Relaxed structures from a DFT study of an ordered monolayer of the carboxylic acid C19H38O2 (R-COOH → RCOO* + ½ H2, R = octadecyl) on bare Au(111)

They can include metastable forms, forms that only their symmetry keeps from distorting, and reference structures, such as a clean host or a free molecule. Many lattices were held, and may come from another functional. Learned potentials proposed many of the starting structures, and made any amorphous part.

A slab (28 Au, 38 C, 74 H and 4 O atoms), relaxed in rev-vdW-DF2 with the first 14 atoms held:
144
Lattice="-2.8994 10.0437 0 -4.3491 -2.5109 0 0 0 54" pbc="T T F"
Au -4.349 -0.837 1
Au -1.45 -0.837 1
Au -2.899 1.674 1
Au -4.349 4.185 1
Au -1.45 4.185 1
Au -5.799 6.696 1
Au -2.899 6.696 1
Au -2.899 -1.674 3.367
Au -4.349 0.837 3.367
Au -1.45 0.837 3.367
Au -5.799 3.348 3.367
Au -2.899 3.348 3.367
Au -4.349 5.859 3.367
Au -2.899 8.37 3.367
Au -2.852 -0.004 5.735
Au -4.353 2.511 5.738
Au -1.443 2.547 5.743
Au -2.889 5.044 5.739
Au -7.226 7.541 5.745
Au -5.809 5.051 5.783
Au -4.34 7.531 5.842
Au -4.317 -0.776 8.084
Au -1.436 -0.787 8.14
Au -2.869 1.708 8.13
Au -4.323 4.164 8.09
Au -1.406 4.174 8.179
Au -5.801 6.69 8.207
Au -2.873 6.653 8.166
O -1.188 -0.459 10.308
O -1.606 4.366 10.43
O -2.763 6.348 10.374
O -6.148 7.003 10.428
C -2.963 9.707 10.902
C -2.2 5.363 10.956
H -3.712 -0.425 11.834
C -0.175 0.136 12.348
H -5.632 4.864 12.25
H -1.234 0.366 12.523
C -2.228 5.44 12.474
C -3.663 -1.146 12.672
H -2.604 -1.446 12.754
H -3.262 5.696 12.754
H -1.973 4.458 12.904
H -4.599 3.645 13.024
C -5.633 4.032 12.979
H -2.805 9.335 13.008
H -3.233 1.453 13.562
H -0.85 2.371 13.799
C -4.154 -0.466 13.956
H -5.101 6.473 14.029
C -6.073 4.57 14.339
H -2.774 7.42 14.253
C -3.321 0.736 14.403
H -2.291 0.407 14.637
H -4.191 -1.207 14.78
C -5.218 5.729 14.842
H -6.08 3.757 15.091
H -4.198 5.372 15.078
H -2.945 3.362 15.283
H -4.931 1.804 15.379
C -3.91 1.454 15.622
H -4.846 8.323 15.712
H -6.841 6.768 15.819
C -3.07 2.636 16.111
C -5.816 6.424 16.062
H -4.031 0.727 16.45
H -2.05 2.284 16.36
C -4.988 7.609 16.548
H -3.974 7.263 16.825
H -5.934 5.694 16.887
H -2.673 5.245 17.011
H -4.684 3.714 17.072
C -3.67 3.35 17.325
H -3.732 -1.353 17.448
H -1.732 0.188 17.395
C -5.619 8.339 17.73
C -2.827 4.519 17.835
H -3.811 2.619 18.146
H -1.816 4.156 18.106
C -1.888 -0.527 18.226
H -3.779 9.16 18.51
H -5.774 7.623 18.562
H -2.436 7.131 18.722
H -4.452 5.611 18.759
C -3.445 5.243 19.033
H -3.529 0.561 19.125
H -1.515 2.087 19.093
C -2.521 0.2 19.409
C -2.605 6.412 19.548
H -5.949 3.536 19.837
C -1.684 1.369 19.919
H -3.605 4.519 19.856
H -2.684 -0.521 20.235
H -0.681 1.002 20.209
H -6.584 6.525 20.426
H -4.242 7.514 20.435
C -3.241 7.145 20.73
H -3.327 2.459 20.811
H -1.314 3.983 20.799
C -2.322 2.094 21.101
C -2.406 8.314 21.25
H -5.75 5.44 21.542
C -1.486 3.26 21.62
H -3.417 6.427 21.555
H -4.834 0.381 21.912
H -2.493 1.372 21.924
H -3.506 -1.614 22.137
H -1.153 -0.642 22.139
C -3.048 9.04 22.432
H -5.485 3.368 22.516
H -3.133 4.342 22.516
C -2.127 3.979 22.805
C -6.571 7.702 22.957
H -5.564 7.346 23.248
C -5.646 2.637 23.332
H -3.217 8.318 23.254
H -4.64 2.273 23.614
H -2.297 3.252 23.624
H -0.976 1.244 23.847
H -3.352 0.288 23.89
C -4.323 -1.631 24.142
H -5.315 5.253 24.244
H -2.948 6.206 24.242
C -1.938 5.852 24.526
C -3.503 -0.464 24.69
H -2.49 -0.818 24.962
H -0.148 0.148 24.954
C -5.468 4.516 25.056
H -4.459 4.164 25.34
H -2.095 5.12 25.343
H -5.158 0.562 25.623
H -3.165 2.142 25.679
C -4.149 0.209 25.901
H -5.121 7.134 25.994
H -2.775 8.072 25.967
C -6.115 5.212 26.254
C -3.329 1.373 26.453
H -4.3 -0.547 26.694
H -2.337 1.034 26.793
C -5.292 6.383 26.783
H -6.271 4.472 27.061
H -4.304 6.046 27.134
H -3.831 1.857 27.305
H -5.794 6.889 27.623
